Relaxed structures from a DFT study of interstitial Cu at the I1 stacking fault on (0001) in InN (P63mc)

They can include metastable forms and reference structures, such as a clean host or a free molecule. Learned potentials proposed many of the starting structures, and made any amorphous part.

A guest at one site (CuIn108N108, charge +1), relaxed in r2SCAN:
217
Lattice="10.6427 -6.1446 0 0 12.2892 0 -1.7738 1.0241 25.7689" pbc="T T T"
In 5.323 -3.072 -0.001
In 8.871 -3.072 0.002
In 0.001 0.002 0.001
In 3.548 0.001 -0.001
In 7.096 0 -0.001
In 1.774 3.073 0.001
In 5.321 3.073 -0.001
In 8.869 3.074 -0.001
In 0.001 6.145 0.001
In 3.547 6.145 -0.001
In 7.097 6.146 0.001
In 1.775 9.219 -0.001
N 5.323 -3.072 2.168
N 8.871 -3.072 2.172
N 0.001 0.002 2.171
N 3.547 0.001 2.169
N 7.097 0 2.168
N 1.773 3.072 2.171
N 5.321 3.072 2.168
N 8.869 3.075 2.168
N 0.001 6.144 2.17
N 3.547 6.145 2.168
N 7.097 6.146 2.17
N 1.775 9.219 2.168
In 5.322 -1.023 2.849
In 7.096 2.049 2.849
In 5.322 5.121 2.849
In 0.001 8.194 2.849
In 3.548 8.194 2.849
In 7.097 -4.095 2.855
In 1.774 -1.023 2.855
In 8.87 -1.024 2.855
In 0.001 2.049 2.86
In 3.548 2.05 2.855
In 1.775 5.12 2.855
In 8.871 5.122 2.855
N 7.097 -4.094 5.029
N 1.773 -1.023 5.028
N 5.323 -1.023 5.019
N 8.869 -1.024 5.029
N 0.001 2.049 5.036
N 7.096 2.049 5.02
N 3.548 2.051 5.028
N 1.776 5.12 5.029
N 5.322 5.121 5.019
N 8.871 5.121 5.029
N 0.001 8.194 5.019
N 3.548 8.194 5.02
In 5.319 -3.069 5.702
In 8.868 -3.071 5.713
In 0.001 -0.001 5.713
In 3.551 -0.001 5.701
In 7.093 0.003 5.702
In 1.776 3.074 5.713
In 5.325 3.075 5.702
In 8.87 3.069 5.702
In 0.001 6.149 5.701
In 3.552 6.147 5.702
In 7.093 6.144 5.701
In 1.774 9.214 5.702
N 5.317 -3.068 7.875
N 8.867 -3.07 7.897
N 3.555 -0.003 7.874
N 7.091 0.004 7.875
N 1.778 3.075 7.897
N 5.327 3.076 7.875
N 8.87 3.067 7.875
N 3.554 6.149 7.875
N 7.09 6.142 7.874
N 0.001 6.153 7.874
N 1.775 9.212 7.875
N 0.001 12.287 7.897
In 1.788 -1.032 8.546
In 8.869 -1.007 8.546
In 3.563 2.042 8.546
In 1.776 5.137 8.546
In 8.857 5.112 8.546
In 7.082 8.187 8.546
In 5.326 -1.025 8.566
In 0.001 2.049 8.553
In 7.096 2.049 8.562
In 5.319 5.119 8.566
In 0.001 8.198 8.566
In 3.548 8.194 8.562
N 5.325 -1.024 10.741
N 8.864 -0.987 10.723
N 3.582 2.037 10.723
N 7.096 2.049 10.735
N 5.32 5.12 10.741
N 8.842 5.098 10.723
N 1.781 5.157 10.723
N 0.001 8.196 10.741
N 3.549 8.194 10.735
N 7.062 8.181 10.723
N 1.803 11.243 10.723
N 0.002 2.049 10.752
In 8.777 -3.017 11.353
In 3.553 -0.002 11.434
In 7.084 0.014 11.436
In 1.867 3.127 11.354
In 5.339 3.077 11.436
In 8.865 3.057 11.436
In 7.091 6.143 11.434
In 0.001 6.151 11.434
In 3.56 6.158 11.436
In 1.78 9.201 11.436
In 5.305 9.222 11.436
In 0.001 12.183 11.353
Cu -0.003 2.048 12.849
N 8.89 -3.083 13.611
N 0.001 0.024 13.611
N 3.582 -0.018 13.609
N 7.111 -0.004 13.612
N 1.754 3.061 13.61
N 5.31 3.062 13.612
N 8.866 3.089 13.612
N 3.533 6.141 13.612
N 7.062 6.126 13.609
N 0.001 6.184 13.609
N 1.778 9.233 13.612
N 5.334 9.207 13.612
In 7.095 -2.047 14.32
In 5.342 1.018 14.325
In 8.865 1.045 14.325
In 3.548 4.097 14.32
In 7.08 4.083 14.325
In 1.779 7.19 14.325
In 5.302 7.163 14.325
In 0.001 10.241 14.32
In 3.564 10.228 14.325
In 1.863 0.974 14.395
In 0.001 4.2 14.395
In 8.78 7.118 14.396
N 3.553 -2.049 16.489
N 7.1 -2.05 16.483
N 1.785 1.019 16.529
N 5.325 1.022 16.489
N 8.871 1.03 16.489
N 0.001 4.11 16.529
N 3.544 4.095 16.483
N 7.091 4.096 16.489
N 1.773 7.174 16.489
N 5.318 7.166 16.489
N 8.859 7.163 16.53
N 0.001 10.246 16.483
In 5.325 -3.076 17.191
In 8.864 -3.068 17.205
In 3.568 -0.011 17.214
In 7.101 0 17.19
In 1.78 3.076 17.206
In 5.319 3.069 17.191
In 8.868 3.078 17.191
In 3.543 6.145 17.191
In 7.076 6.134 17.214
In 0.001 6.168 17.214
In 1.776 9.223 17.191
In 0.001 12.284 17.205
N 5.323 -3.072 19.354
N 8.869 -3.071 19.363
N 0.001 0 19.364
N 3.553 -0.002 19.369
N 7.097 0 19.354
N 1.775 3.074 19.364
N 5.321 3.072 19.354
N 8.87 3.075 19.354
N 3.547 6.145 19.354
N 7.092 6.143 19.37
N 0.001 6.15 19.369
N 1.775 9.219 19.354
In 8.868 -5.12 20.058
In 7.094 -2.046 20.057
In 1.776 1.024 20.058
In 5.326 1.026 20.058
In 8.867 1.028 20.058
In 0 4.099 20.058
In 3.55 4.098 20.058
In 7.095 4.093 20.058
In 1.777 7.173 20.058
In 5.318 7.171 20.058
In 0.001 10.24 20.058
In 3.55 10.238 20.058
N 8.869 -5.119 22.221
N 3.549 -2.049 22.221
N 7.095 -2.047 22.22
N 1.775 1.025 22.221
N 5.323 1.025 22.221
N 8.868 1.026 22.221
N 0 4.097 22.221
N 3.549 4.098 22.221
N 7.096 4.096 22.221
N 1.775 7.17 22.221
N 5.321 7.17 22.221
N 0 10.241 22.221
In 5.323 -3.072 22.915
In 8.869 -3.071 22.914
In 0 0.001 22.913
In 3.549 0.001 22.912
In 7.096 0 22.915
In 1.774 3.073 22.913
In 5.322 3.073 22.915
In 8.87 3.073 22.915
In 0 6.146 22.912
In 3.548 6.146 22.915
In 7.095 6.145 22.912
In 1.775 9.218 22.915
N 5.323 -3.071 25.081
N 8.87 -3.071 25.08
N 0 0.002 25.08
N 3.548 0.001 25.079
N 7.097 0 25.081
N 1.774 3.073 25.08
N 5.322 3.073 25.081
N 8.87 3.073 25.082
N 0 6.145 25.079
N 3.549 6.146 25.082
N 7.096 6.146 25.079
N 1.775 9.218 25.081

A guest at one site (CuIn108N108, charge +1), relaxed in r2SCAN:
217
Lattice="10.6427 -6.1446 0 0 12.2892 0 -1.7738 1.0241 25.7689" pbc="T T T"
N 8.862 -3.068 2.152
N 3.551 -0.002 2.156
N 7.098 0.003 2.154
N 1.774 3.077 2.156
N 5.328 3.077 2.151
N 8.869 3.069 2.154
N -0.003 6.147 2.154
N 3.551 6.147 2.154
N 7.092 6.147 2.154
N 1.774 9.21 2.151
N 5.321 9.214 2.154
N -0.004 12.287 2.157
In 7.094 -4.096 2.839
In 5.33 -1.028 2.825
In 8.869 -1.022 2.839
In 7.096 2.048 2.839
In -0.006 2.052 2.818
In 3.554 2.052 2.818
In 1.774 5.131 2.825
In 5.321 5.122 2.839
In 8.86 5.116 2.825
In -0.001 8.193 2.839
In 3.548 8.193 2.839
In 1.774 11.259 2.818
N 7.094 -4.096 5.014
N 5.339 -1.034 5.004
N 8.868 -1.022 5.014
N 7.097 2.049 5.014
N -0.01 2.055 4.996
N 3.558 2.055 4.996
N 1.774 5.142 5.004
N 5.322 5.122 5.014
N 8.851 5.111 5.004
N 0 8.192 5.014
N 3.548 8.192 5.014
N 1.774 11.254 4.996
In 3.575 -0.016 5.637
In 1.774 3.105 5.637
In -0.028 12.274 5.637
In 8.864 -3.069 5.694
In 7.1 0.005 5.7
In 5.327 3.076 5.694
In 8.87 3.066 5.7
In -0.006 6.147 5.7
In 3.554 6.147 5.7
In 7.09 6.149 5.7
In 1.774 9.211 5.694
In 5.32 9.211 5.7
Cu 1.773 1.025 7.398
N 8.818 -3.042 7.868
N 0.034 0.02 7.879
N 3.514 0.02 7.879
N 7.076 0.017 7.875
N 1.774 3.034 7.879
N 5.372 3.102 7.868
N 8.893 3.081 7.875
N -0.005 6.12 7.875
N 3.553 6.121 7.875
N 7.114 6.162 7.875
N 1.774 9.158 7.868
N 5.297 9.226 7.875
In 5.316 -1.02 8.57
In 8.844 -1.002 8.58
In 7.126 2.059 8.58
In 1.774 5.115 8.57
In 5.346 5.142 8.58
In 8.874 5.124 8.57
In -0.006 8.161 8.58
In 3.554 8.162 8.58
In 7.064 8.204 8.58
In -0.134 2.126 8.688
In 3.682 2.126 8.687
In 1.774 11.111 8.688
N 7.089 -4.089 10.746
N 5.313 -1.018 10.734
N 8.861 -1.021 10.746
N 7.101 2.055 10.746
N 1.774 5.111 10.734
N 5.33 5.123 10.746
N 8.878 5.126 10.734
N 0.003 8.185 10.746
N 3.545 8.185 10.746
N -0.018 2.059 10.81
N 3.566 2.059 10.81
N 1.774 11.245 10.81
In 7.088 0.007 11.449
In 8.878 3.076 11.449
In -0.002 6.136 11.449
In 3.55 6.136 11.449
In 7.102 6.152 11.449
In 5.312 9.22 11.449
In 8.837 -3.053 11.489
In 3.555 -0.003 11.477
In 1.774 3.081 11.477
In 5.353 3.091 11.489
In 1.774 9.181 11.489
In -0.007 12.286 11.477
N 5.318 -3.07 13.618
N 8.86 -3.067 13.646
N -0.001 0 13.638
N 3.549 0 13.638
N 7.092 0.003 13.618
N 1.774 3.074 13.638
N 5.33 3.078 13.646
N 8.872 3.075 13.618
N 0 6.141 13.618
N 3.548 6.141 13.618
N 7.099 6.147 13.618
N 1.774 9.208 13.646
In 8.866 -5.119 14.337
In 7.084 -2.041 14.336
In 1.774 1.025 14.339
In 5.324 1.026 14.337
In 8.869 1.025 14.322
In -0.003 4.099 14.337
In 3.55 4.099 14.337
In 7.106 4.103 14.336
In 1.774 7.157 14.336
In 5.321 7.169 14.322
In 0 10.239 14.337
In 3.548 10.239 14.337
N 8.868 -5.12 16.498
N 3.547 -2.048 16.498
N 7.092 -2.046 16.497
N 1.773 1.025 16.499
N 5.322 1.025 16.498
N 8.869 1.025 16.487
N -0.001 4.097 16.498
N 3.548 4.097 16.498
N 7.098 4.099 16.497
N 1.773 7.165 16.497
N 5.321 7.169 16.487
N 0 10.241 16.498
In 8.867 -3.071 17.189
In -0.001 0 17.192
In 3.548 0 17.191
In 7.096 0.002 17.19
In 1.773 3.074 17.192
In 5.323 3.074 17.189
In 8.87 3.071 17.19
In -0.002 6.145 17.19
In 3.55 6.145 17.19
In 7.094 6.147 17.19
In 1.774 9.215 17.189
In 5.321 9.215 17.19
N 5.321 -3.073 19.354
N 8.869 -3.072 19.354
N 0 0.001 19.356
N 3.547 0.001 19.355
N 7.096 0.001 19.354
N 1.773 3.073 19.356
N 5.322 3.073 19.353
N 8.869 3.072 19.355
N -0.001 6.145 19.355
N 3.548 6.145 19.354
N 7.095 6.146 19.355
N 1.774 9.217 19.353
In 8.868 -5.119 20.046
In 3.547 -2.048 20.044
In 7.095 -2.048 20.044
In 1.774 1.025 20.046
In 5.321 1.025 20.044
In 8.869 1.024 20.046
In -0.001 4.097 20.046
In 3.548 4.097 20.044
In 7.095 4.097 20.043
In 1.773 7.169 20.043
In 5.321 7.169 20.046
In 0 10.241 20.044
N 8.869 -5.12 22.214
N 3.547 -2.048 22.211
N 7.095 -2.048 22.212
N 1.774 1.025 22.214
N 5.321 1.024 22.211
N 8.869 1.024 22.213
N 0 4.097 22.214
N 3.547 4.097 22.212
N 7.095 4.097 22.211
N 1.773 7.169 22.211
N 5.321 7.169 22.213
N 0 10.242 22.212
In 5.321 -3.072 22.897
In 8.868 -3.072 22.899
In 0 0 22.899
In 3.548 0 22.898
In 7.095 0.001 22.897
In 1.774 3.073 22.899
In 5.322 3.073 22.896
In 8.869 3.073 22.897
In 0 6.146 22.899
In 3.547 6.145 22.897
In 7.095 6.145 22.899
In 1.774 9.217 22.896
N 5.321 -3.072 25.066
N 8.868 -3.071 25.071
N 0 0 25.071
N 3.549 0 25.069
N 7.095 0.001 25.066
N 1.775 3.073 25.071
N 5.322 3.073 25.066
N 8.868 3.072 25.066
N 0 6.147 25.07
N 3.548 6.146 25.066
N 7.094 6.144 25.07
N 1.774 9.217 25.066
In 7.092 -2.046 25.748
In 1.775 1.024 25.749
In 5.323 1.026 25.75
In 8.867 1.025 25.75
In 0 4.099 25.749
In 3.551 4.099 25.748
In 7.095 4.095 25.75
In 1.775 7.17 25.75
In 5.32 7.17 25.75
In 8.867 7.168 25.749
In 0 10.238 25.748
In 3.547 10.24 25.75

A guest at one site (CuIn108N108, charge +1), relaxed in r2SCAN:
217
Lattice="10.6427 -6.1446 0 0 12.2892 0 -1.7738 1.0241 25.7689" pbc="T T T"
N 5.321 -3.072 2.159
N 8.868 -3.071 2.163
N -0.001 0 2.165
N 3.548 0 2.164
N 7.096 0.001 2.159
N 1.774 3.074 2.165
N 5.323 3.074 2.163
N 8.869 3.072 2.159
N -0.001 6.146 2.16
N 3.548 6.146 2.159
N 7.094 6.146 2.16
N 1.774 9.216 2.163
In 7.094 -4.097 2.843
In 1.774 -1.025 2.843
In 5.325 -1.025 2.841
In 8.869 -1.021 2.843
In -0.002 2.05 2.843
In 3.549 2.05 2.843
In 7.097 2.048 2.843
In 1.774 5.125 2.841
In 5.321 5.123 2.843
In 8.866 5.119 2.841
In -0.002 8.193 2.843
In 3.549 8.193 2.843
N 5.328 -1.027 5.014
N 8.869 -1.019 5.016
N 7.098 2.047 5.016
N -0.003 2.051 5.019
N 3.551 2.051 5.019
N 1.774 5.129 5.014
N 5.321 5.125 5.016
N 8.863 5.118 5.014
N -0.003 8.192 5.016
N 3.551 8.192 5.016
N 7.092 8.192 5.016
N 1.774 11.262 5.019
In 5.321 -3.073 5.701
In 8.86 -3.067 5.687
In 3.554 -0.003 5.681
In 7.096 0.001 5.701
In 1.774 3.08 5.681
In 5.33 3.078 5.687
In 8.869 3.072 5.701
In -0.001 6.146 5.701
In 3.548 6.146 5.701
In 7.094 6.146 5.701
In 1.774 9.208 5.687
In -0.006 12.286 5.681
N 5.322 -3.073 7.876
N 8.851 -3.061 7.865
N 3.558 -0.005 7.859
N 7.097 0.001 7.876
N 1.774 3.085 7.859
N 5.34 3.084 7.865
N 8.868 3.072 7.876
N -0.001 6.147 7.876
N 3.548 6.147 7.876
N 7.094 6.145 7.876
N 1.774 9.197 7.865
N -0.01 12.284 7.859
In -0.028 2.065 8.5
In 3.576 2.065 8.5
In 1.774 11.233 8.5
In 5.327 -1.027 8.557
In 8.87 -1.017 8.562
In 7.1 2.045 8.562
In 1.774 5.128 8.557
In 5.32 5.127 8.562
In 8.863 5.118 8.557
In -0.005 8.192 8.562
In 3.553 8.192 8.562
In 7.091 8.19 8.562
Cu 1.773 1.026 10.273
N 5.376 -1.055 10.732
N 1.774 -0.986 10.738
N 8.892 -1.032 10.736
N 0.032 2.031 10.739
N 3.516 2.031 10.738
N 7.076 2.034 10.736
N 5.299 5.112 10.736
N 8.815 5.09 10.732
N 1.774 5.185 10.732
N -0.003 8.218 10.736
N 3.551 8.218 10.736
N 7.114 8.179 10.736
In 8.873 -3.074 11.438
In 7.128 -0.007 11.444
In 8.846 3.049 11.444
In 5.317 3.07 11.438
In 7.063 6.138 11.444
In -0.01 6.177 11.444
In 3.558 6.178 11.444
In 1.774 9.223 11.439
In 5.344 9.193 11.444
In 3.685 -0.079 11.549
In 1.774 3.232 11.549
In -0.137 12.211 11.549
N 5.324 -3.074 13.616
N 8.875 -3.075 13.609
N 7.099 -0.001 13.616
N 5.315 3.07 13.609
N 8.866 3.071 13.616
N -0.001 6.149 13.616
N 3.548 6.149 13.616
N 7.092 6.144 13.616
N 1.774 9.225 13.609
N 3.562 -0.008 13.674
N 1.774 3.09 13.674
N -0.015 12.282 13.674
In 7.096 -2.048 14.323
In 1.774 1.025 14.33
In 8.869 1.025 14.332
In 7.094 4.096 14.323
In 1.774 7.171 14.323
In 5.321 7.169 14.332
In 5.343 1.034 14.35
In -0.019 4.112 14.35
In 3.566 4.112 14.35
In 8.847 7.178 14.35
In -0.003 10.218 14.35
In 3.551 10.218 14.35
N 8.864 -5.117 16.505
N 7.096 -2.048 16.486
N 1.773 1.025 16.49
N 5.326 1.027 16.505
N 8.869 1.025 16.493
N -0.005 4.1 16.505
N 3.552 4.1 16.505
N 7.094 4.097 16.486
N 1.774 7.171 16.486
N 5.321 7.169 16.493
N -0.001 10.236 16.505
N 3.548 10.236 16.505
In 5.326 -3.073 17.196
In 8.865 -3.069 17.202
In 0 0.001 17.191
In 3.547 0.001 17.191
In 7.099 -0.003 17.196
In 1.774 3.073 17.191
In 5.325 3.075 17.202
In 8.864 3.071 17.196
In 7.091 6.142 17.196
In 0.001 6.151 17.196
In 3.546 6.151 17.196
In 1.774 9.213 17.202
N 5.323 -3.072 19.358
N 8.868 -3.071 19.362
N 0 0.001 19.354
N 3.547 0.001 19.354
N 7.096 -0.001 19.358
N 1.774 3.073 19.354
N 5.322 3.074 19.362
N 8.867 3.073 19.358
N 0.001 6.147 19.358
N 3.547 6.147 19.358
N 7.094 6.144 19.358
N 1.774 9.217 19.362
In 1.773 1.025 20.05
In 8.869 -5.121 20.051
In 3.548 -2.047 20.05
In 7.095 -2.047 20.056
In 5.321 1.024 20.05
In 8.869 1.025 20.053
In 0.001 4.098 20.051
In 3.546 4.098 20.05
In 7.095 4.097 20.056
In 1.774 7.169 20.056
In 5.321 7.169 20.053
In -0.001 10.243 20.05
N 8.869 -5.12 22.216
N 3.548 -2.047 22.215
N 7.095 -2.048 22.219
N 1.773 1.025 22.215
N 5.321 1.024 22.215
N 8.869 1.025 22.217
N 0 4.097 22.216
N 3.546 4.097 22.215
N 7.095 4.097 22.219
N 1.773 7.169 22.219
N 5.321 7.169 22.217
N -0.001 10.243 22.215
In 5.321 -3.071 22.907
In 8.87 -3.072 22.907
In 0 0.001 22.907
In 3.547 0.001 22.906
In 7.095 0.001 22.907
In 1.774 3.073 22.907
In 5.32 3.073 22.905
In 8.87 3.073 22.907
In 0 6.145 22.908
In 3.548 6.145 22.907
In 7.096 6.146 22.908
In 1.773 9.219 22.905
N 5.321 -3.071 25.074
N 8.869 -3.072 25.076
N 0 0.001 25.075
N 3.547 0.001 25.074
N 7.095 0.001 25.074
N 1.774 3.073 25.075
N 5.321 3.073 25.073
N 8.869 3.073 25.074
N 0 6.145 25.075
N 3.548 6.145 25.074
N 7.096 6.146 25.075
N 1.773 9.218 25.073
In 3.547 -2.047 25.758
In 7.095 -2.047 25.76
In -1.774 1.025 25.762
In 1.774 1.025 25.761
In 5.321 1.025 25.758
In 8.869 1.025 25.759
In 0 4.097 25.762
In 3.548 4.097 25.761
In 7.095 4.097 25.758
In 1.774 7.17 25.758
In 5.321 7.17 25.759
In 0 10.241 25.761

A guest at one site (CuIn108N108, charge +1), relaxed in r2SCAN:
217
Lattice="10.6427 -6.1446 0 0 12.2892 0 -1.7738 1.0241 25.7689" pbc="T T T"
In 5.322 -3.072 0.009
In 8.868 -3.071 0.005
In 0 0 0.006
In 3.549 0 0.006
In 7.096 0.001 0.009
In 1.774 3.073 0.006
In 5.323 3.073 0.004
In 8.87 3.073 0.009
In 0.001 6.144 0.009
In 3.548 6.144 0.009
In 7.096 6.145 0.009
In 1.774 9.216 0.004
N 5.322 -3.072 2.173
N 8.869 -3.072 2.17
N 0.001 0 2.171
N 3.548 0 2.171
N 7.096 0 2.173
N 1.774 3.073 2.171
N 5.322 3.073 2.169
N 8.87 3.073 2.173
N 0.001 6.145 2.173
N 3.548 6.144 2.173
N 7.096 6.145 2.173
N 1.774 9.217 2.169
In 7.096 -4.096 2.862
In 1.775 -1.024 2.86
In 5.322 -1.024 2.862
In 8.87 -1.024 2.862
In 0.001 2.049 2.861
In 3.549 2.049 2.86
In 7.096 2.049 2.861
In 1.775 5.12 2.862
In 5.322 5.12 2.861
In 8.87 5.121 2.862
In 0.001 8.193 2.861
In 3.548 8.193 2.861
N 7.096 -4.096 5.029
N 1.775 -1.024 5.028
N 5.323 -1.024 5.028
N 8.87 -1.024 5.029
N 0.001 2.049 5.029
N 3.549 2.048 5.028
N 7.096 2.049 5.027
N 1.775 5.121 5.029
N 5.322 5.121 5.028
N 8.87 5.121 5.029
N 0.001 8.194 5.028
N 3.548 8.193 5.027
In 5.321 -3.072 5.713
In 8.869 -3.072 5.715
In 0.001 0 5.714
In 3.549 0 5.713
In 7.096 0.001 5.713
In 1.775 3.073 5.714
In 5.323 3.072 5.714
In 8.869 3.072 5.713
In 0.001 6.146 5.714
In 3.549 6.146 5.713
In 7.095 6.145 5.714
In 1.775 9.217 5.714
N 5.321 -3.073 7.883
N 8.868 -3.071 7.886
N 0.001 -0.001 7.885
N 3.55 -0.001 7.884
N 7.096 0.002 7.883
N 1.776 3.073 7.885
N 5.323 3.072 7.883
N 8.869 3.072 7.883
N 0.001 6.147 7.884
N 3.549 6.146 7.883
N 7.094 6.144 7.884
N 1.776 9.217 7.883
In 1.777 -1.025 8.564
In 5.325 -1.025 8.565
In 8.87 -1.021 8.564
In 0.001 2.049 8.562
In 3.551 2.047 8.564
In 7.096 2.049 8.569
In 1.775 5.123 8.564
In 5.319 5.119 8.565
In 8.868 5.119 8.564
In 0.001 8.196 8.565
In 3.549 8.193 8.569
In 7.094 8.192 8.564
N 1.78 -1.025 10.737
N 5.33 -1.028 10.738
N 8.871 -1.019 10.737
N 0.001 2.049 10.736
N 3.552 2.045 10.737
N 7.096 2.049 10.742
N 1.774 5.126 10.737
N 5.315 5.117 10.738
N 8.865 5.119 10.737
N 0.001 8.202 10.738
N 3.549 8.193 10.742
N 7.092 8.19 10.737
In 5.322 -3.074 11.427
In 8.866 -3.07 11.405
In 3.557 -0.005 11.412
In 7.097 0.002 11.427
In 1.779 3.075 11.405
In 5.323 3.071 11.427
In 8.868 3.073 11.427
In 3.547 6.146 11.427
In 7.087 6.14 11.412
In 0.001 6.155 11.412
In 1.776 9.218 11.427
In 0.001 12.285 11.405
N 5.321 -3.072 13.609
N 8.86 -3.066 13.589
N 3.567 -0.01 13.598
N 7.096 0.001 13.609
N 1.784 3.078 13.589
N 5.323 3.072 13.609
N 8.869 3.072 13.609
N 3.549 6.146 13.609
N 7.078 6.134 13.598
N 0.001 6.166 13.598
N 1.775 9.216 13.609
N 0.001 12.278 13.589
In 1.803 1.008 14.24
In 0.001 4.13 14.24
In 8.841 7.152 14.239
In 7.091 -2.045 14.294
In 5.327 1.028 14.301
In 8.864 1.027 14.301
In 3.553 4.1 14.294
In 7.097 4.09 14.301
In 1.781 7.172 14.301
In 5.317 7.173 14.301
In 0.001 10.235 14.294
In 3.547 10.235 14.301
Cu 0 2.048 15.997
N 8.903 -5.101 16.48
N 7.044 -2.018 16.468
N 1.741 1.044 16.479
N 5.303 1.041 16.475
N 8.865 1 16.475
N 0.001 4.058 16.48
N 3.599 4.126 16.468
N 7.119 4.105 16.475
N 1.779 7.145 16.475
N 5.341 7.185 16.475
N 0.001 10.182 16.468
N 3.524 10.249 16.475
In 3.544 0.003 17.171
In 7.072 0.022 17.18
In 8.863 3.041 17.18
In 5.353 3.083 17.18
In 0.001 6.14 17.171
In 7.1 6.147 17.171
In 3.573 6.166 17.18
In 1.781 9.185 17.18
In 5.291 9.228 17.18
In 8.735 -2.994 17.287
In 1.909 3.15 17.287
In 0.001 12.134 17.287
N 5.317 -3.066 19.346
N 3.541 0.005 19.335
N 7.088 0.002 19.346
N 5.328 3.078 19.346
N 8.872 3.065 19.346
N 0.001 6.136 19.335
N 3.556 6.147 19.346
N 7.104 6.149 19.335
N 1.772 9.209 19.346
N 8.852 -3.062 19.409
N 1.792 3.083 19.409
N 0.001 12.269 19.409
In 5.316 1.031 20.047
In 8.867 1.016 20.047
In 7.105 4.099 20.047
In 1.777 7.161 20.048
In 5.328 7.176 20.047
In 3.54 10.243 20.047
In 7.065 -2.03 20.085
In 1.782 1.02 20.072
In 0.001 4.105 20.072
In 3.579 4.115 20.085
In 8.862 7.165 20.072
In 0.001 10.205 20.085
N 8.869 -5.121 22.227
N 3.546 -2.046 22.211
N 7.089 -2.044 22.236
N 1.775 1.024 22.228
N 5.32 1.026 22.211
N 8.87 1.021 22.211
N 0.001 4.098 22.227
N 3.555 4.101 22.236
N 7.098 4.098 22.211
N 1.774 7.166 22.211
N 5.325 7.17 22.211
N 0.001 10.233 22.236
In 8.867 -3.071 22.921
In 3.551 -0.001 22.92
In 7.094 0.007 22.92
In 1.777 3.074 22.921
In 5.329 3.071 22.92
In 8.865 3.067 22.92
In 0.001 6.148 22.92
In 7.093 6.143 22.92
In 3.551 6.152 22.92
In 1.779 9.212 22.92
In 5.315 9.216 22.92
In 0.001 12.287 22.921
N 5.32 -3.073 25.082
N 8.869 -3.072 25.082
N 0.001 0 25.082
N 3.55 0 25.081
N 7.096 0.003 25.082
N 1.775 3.073 25.082
N 5.324 3.072 25.082
N 8.868 3.071 25.081
N 0.001 6.146 25.081
N 3.549 6.147 25.081
N 7.095 6.144 25.081
N 1.776 9.216 25.081
